Relaxed surfaces of YGe2 (Cmmm)

Miller indices refer to the conventional cell with roughly a = 4.0 Å, b = 30.9 Å, c = 3.9 Å. A slab's termination, or an adsorbate's site, needn't be the most stable one. Unless it was free, the lattice is the bulk crystal's, which may come from another functional.

A (010) slab (16 Ge and 8 Y atoms), relaxed in PBEsol with the first 10 atoms held:
24
Lattice="3.9306 0 0 0 8.1742 0 0 0 30.6926" pbc="T T F"
Ge 1.965 2.044 13.141
Ge 1.965 6.131 13.141
Y 0 0 13.841
Y 0 4.087 13.841
Ge 1.965 0 16.033
Ge 0 2.044 16.033
Ge 1.965 4.087 16.033
Ge 0 6.131 16.033
Y 0 0 18.225
Y 0 4.087 18.225
Ge 0 0.003 7.781
Ge 0 2.125 9.025
Ge 0 6.052 9.029
Y 1.965 4.086 10.379
Y 1.965 0.004 10.461
Ge 0 2.037 11.504
Ge 0 6.138 11.505
Ge 1.965 6.132 18.868
Ge 1.965 2.045 19.25
Ge 0 6.133 20.473
Ge 0 2.046 20.929
Y 1.965 4.207 21.543
Y 1.965 8.053 21.547
Ge 0 6.132 22.921

A (010) slab (8 Ge and 4 Y atoms), relaxed in PBEsol:
12
Lattice="3.9306 0 0 0 4.0871 0 0 0 29.3187" pbc="T T F"
Ge 0 0 7.643
Y 1.965 2.044 8.996
Ge 0 0 10.089
Ge 1.965 0 11.71
Y 0 2.044 12.482
Ge 0 0 14.659
Ge 1.965 2.044 14.659
Y 0 2.044 16.837
Ge 1.965 0 17.609
Ge 0 0 19.23
Y 1.965 2.044 20.322
Ge 0 0 21.676

A (170) slab (32 Ge and 16 Y atoms), relaxed in PBEsol with the first 17 atoms held:
48
Lattice="3.9306 0 0 0 21.0133 0 0 0 27.4412" pbc="T T F"
Ge 1.965 3.364 11.751
Ge 0 9.162 11.943
Ge 1.965 20.867 12.224
Ge 0 11.559 12.505
Ge 1.965 17.357 12.696
Y 1.965 13.865 13.151
Ge 0 7.338 13.638
Ge 0 1.245 13.721
Y 0 4.242 13.725
Y 0 19.262 13.716
Ge 0 16.165 13.804
Y 1.965 9.638 14.29
Ge 1.965 6.146 14.745
Ge 0 11.944 14.937
Ge 1.965 2.636 15.218
Ge 0 14.342 15.498
Ge 1.965 20.139 15.69
Ge 0 2.185 7.47
Ge 0 16.941 7.897
Y 0 19.915 7.974
Ge 1.965 0.992 8.421
Y 1.965 4.101 8.587
Ge 0 6.342 8.861
Ge 1.965 18.09 9.178
Ge 0 8.74 9.483
Ge 1.965 14.384 9.672
Y 1.965 10.823 10.409
Ge 0 13.089 10.432
Y 0 1.491 10.688
Ge 0 4.665 10.72
Y 0 16.334 10.791
Ge 0 19.484 10.808
Y 1.965 6.896 11.316
Y 1.965 16.613 16.14
Y 0 1.013 16.717
Ge 0 4.09 16.7
Y 0 7.138 16.681
Ge 0 18.855 16.729
Y 1.965 12.715 17.032
Ge 0 10.482 17.08
Ge 1.965 9.136 17.598
Ge 0 14.792 17.962
Ge 1.965 5.294 18.081
Ge 0 17.189 18.595
Y 1.965 19.448 18.85
Ge 1.965 1.528 18.93
Y 0 3.593 19.426
Ge 0 0.39 19.975

A (061) slab (64 Ge and 32 Y atoms), relaxed in PBEsol with the first 38 atoms held:
96
Lattice="8.1742 0 0 2.0435 19.3903 0 0 0 27.7811" pbc="T T F"
Ge 4.087 5.564 11.913
Ge 8.174 5.564 11.913
Y 4.087 8.841 11.947
Y 8.174 8.841 11.947
Y 4.087 18.74 12.103
Y 8.174 18.74 12.103
Ge 4.087 15.805 12.33
Ge 8.174 15.805 12.33
Y 4.087 12.87 12.558
Y 8.174 12.87 12.558
Y 2.044 3.378 12.713
Y 6.131 3.378 12.713
Ge 2.044 6.655 12.748
Ge 6.131 6.655 12.748
Ge 4.087 1.197 13.519
Ge 8.174 1.197 13.519
Ge 2.044 11.118 13.692
Ge 6.131 11.118 13.692
Ge 2.044 14.61 13.891
Ge 6.131 14.61 13.891
Ge 2.044 18.101 14.09
Ge 6.131 18.101 14.09
Ge 2.044 8.631 14.262
Ge 6.131 8.631 14.262
Ge 4.087 3.174 15.033
Ge 8.174 3.174 15.033
Y 4.087 6.451 15.068
Y 8.174 6.451 15.068
Y 4.087 16.349 15.223
Y 8.174 16.349 15.223
Ge 4.087 13.414 15.451
Ge 8.174 13.414 15.451
Y 4.087 10.479 15.678
Y 8.174 10.479 15.678
Y 2.044 0.987 15.834
Y 6.131 0.987 15.834
Ge 2.044 4.265 15.868
Ge 6.131 4.265 15.868
Ge 8.18 4.131 7.969
Ge 2.045 13.428 8.011
Ge 6.132 13.416 8.02
Ge 4.088 4.048 8.247
Ge 4.088 7.944 8.64
Ge 8.177 7.901 8.601
Ge 4.598 18.292 8.861
Ge 7.654 18.302 8.864
Y 2.012 1.994 8.972
Y 6.165 2.007 8.982
Y 4.084 11.453 8.995
Y 8.18 11.456 8.995
Ge 6.147 9.179 9.241
Ge 2.031 9.172 9.311
Y 4.106 15.22 9.351
Y 8.156 15.225 9.354
Ge 2.04 18.934 9.363
Y 2.104 5.894 9.655
Y 6.069 5.896 9.67
Ge 8.176 3.747 10.33
Ge 4.085 0.496 10.43
Ge 2.044 13.328 10.471
Ge 6.132 13.316 10.486
Ge 4.082 3.281 10.606
Ge 6.128 16.948 10.709
Ge 2.049 16.807 10.824
Ge 8.176 1.41 11.114
Ge 2.044 10.915 11.176
Ge 6.132 10.888 11.159
Ge 2.042 18.331 16.622
Ge 6.13 18.304 16.605
Ge 6.128 8.418 16.667
Ge 6.125 12.412 16.957
Ge 2.046 12.271 17.072
Ge 2.048 6.548 17.175
Ge 2.043 15.903 17.295
Ge 6.13 15.891 17.31
Ge 2.046 9.333 17.351
Ge 6.129 6.082 17.451
Y 4.027 3.935 18.126
Y 8.236 3.933 18.111
Ge 6.135 10.285 18.418
Y 4.068 13.999 18.43
Y 8.192 13.994 18.427
Ge 8.158 0.65 18.54
Ge 4.1 0.657 18.47
Y 4.119 7.834 18.809
Y 8.14 7.822 18.799
Y 4.091 17.766 18.786
Y 8.168 17.763 18.786
Ge 3.576 10.927 18.92
Ge 8.695 10.917 18.917
Ge 2.043 1.885 19.141
Ge 6.128 1.928 19.18
Ge 2.042 5.781 19.534
Ge 6.125 5.698 19.813
Ge 2.042 15.803 19.761
Ge 6.129 15.791 19.771

A (131) slab (64 Ge and 32 Y atoms), relaxed in PBEsol with the first 40 atoms held:
96
Lattice="11.341 0 0 1.2517 15.9685 0 0 0 26.2237" pbc="T T F"
Ge 4.419 6.95 11.246
Ge 10.089 6.95 11.246
Y 2.946 11.971 11.163
Y 8.616 11.971 11.163
Ge 5.892 2.849 11.584
Ge 11.562 2.849 11.584
Y 1.584 8.154 11.579
Y 7.254 8.154 11.579
Y 3.056 4.045 11.914
Y 8.727 4.045 11.914
Ge 4.419 9.35 11.909
Ge 10.089 9.35 11.909
Ge 5.892 5.249 12.246
Ge 11.562 5.249 12.246
Y 1.694 0.228 12.33
Y 7.365 0.228 12.33
Ge 4.529 0.903 12.516
Ge 10.2 0.903 12.516
Ge 1.584 13.707 13.112
Ge 4.419 13.707 13.112
Ge 7.254 13.707 13.112
Ge 10.089 13.707 13.112
Ge 3.056 10.541 13.707
Ge 8.727 10.541 13.707
Y 5.892 11.217 13.894
Y 11.562 11.217 13.894
Ge 1.694 6.196 13.977
Ge 7.365 6.196 13.977
Ge 3.167 2.095 14.315
Ge 8.838 2.095 14.315
Y 4.529 7.4 14.31
Y 10.2 7.4 14.31
Y 0.332 3.291 14.645
Y 6.002 3.291 14.645
Ge 1.694 8.596 14.64
Ge 7.365 8.596 14.64
Ge 3.167 4.495 14.977
Ge 8.838 4.495 14.977
Y 5.892 15.442 15.061
Y 11.562 15.442 15.061
Ge 3.044 11.668 8.161
Ge 8.714 11.668 8.161
Ge 1.32 7.567 8.271
Ge 6.991 7.567 8.271
Y 5.808 12.499 8.539
Y 11.478 12.499 8.539
Ge 3.227 3.762 8.634
Ge 8.898 3.762 8.634
Ge 2.937 15.733 8.813
Ge 8.608 15.733 8.813
Ge 1.516 9.926 8.939
Ge 7.186 9.926 8.939
Y 4.342 8.921 8.978
Y 10.012 8.921 8.978
Ge 3.113 6.147 9.19
Ge 8.783 6.147 9.19
Y 5.921 4.96 9.335
Y 11.591 4.96 9.335
Ge 1.528 2.203 9.531
Ge 7.198 2.203 9.531
Y 4.403 1.15 9.659
Y 10.074 1.15 9.659
Ge 4.491 14.405 10.408
Ge 10.162 14.405 10.408
Ge 1.379 14.458 10.42
Ge 7.05 14.458 10.42
Ge 5.885 11.025 10.935
Ge 11.556 11.025 10.935
Ge 1.7 0.419 15.289
Ge 7.371 0.419 15.289
Ge 1.788 12.955 15.804
Ge 4.346 13.008 15.816
Ge 7.458 12.955 15.804
Ge 10.017 13.008 15.816
Y 3.182 10.295 16.565
Y 8.853 10.295 16.565
Ge 6.058 9.241 16.693
Ge 11.729 9.241 16.693
Y 1.665 6.485 16.889
Y 7.336 6.485 16.889
Ge 4.473 5.297 17.034
Ge 10.144 5.297 17.034
Y 3.244 2.523 17.246
Y 8.915 2.523 17.246
Ge 0.4 1.519 17.284
Ge 6.07 1.519 17.284
Ge 5.9 11.68 17.411
Ge 11.571 11.68 17.411
Ge 4.359 7.682 17.589
Ge 10.029 7.682 17.589
Y 3.03 14.914 17.684
Y 8.7 14.914 17.684
Ge 0.595 3.878 17.953
Ge 6.266 3.878 17.953
Ge 5.794 15.745 18.063
Ge 11.464 15.745 18.063
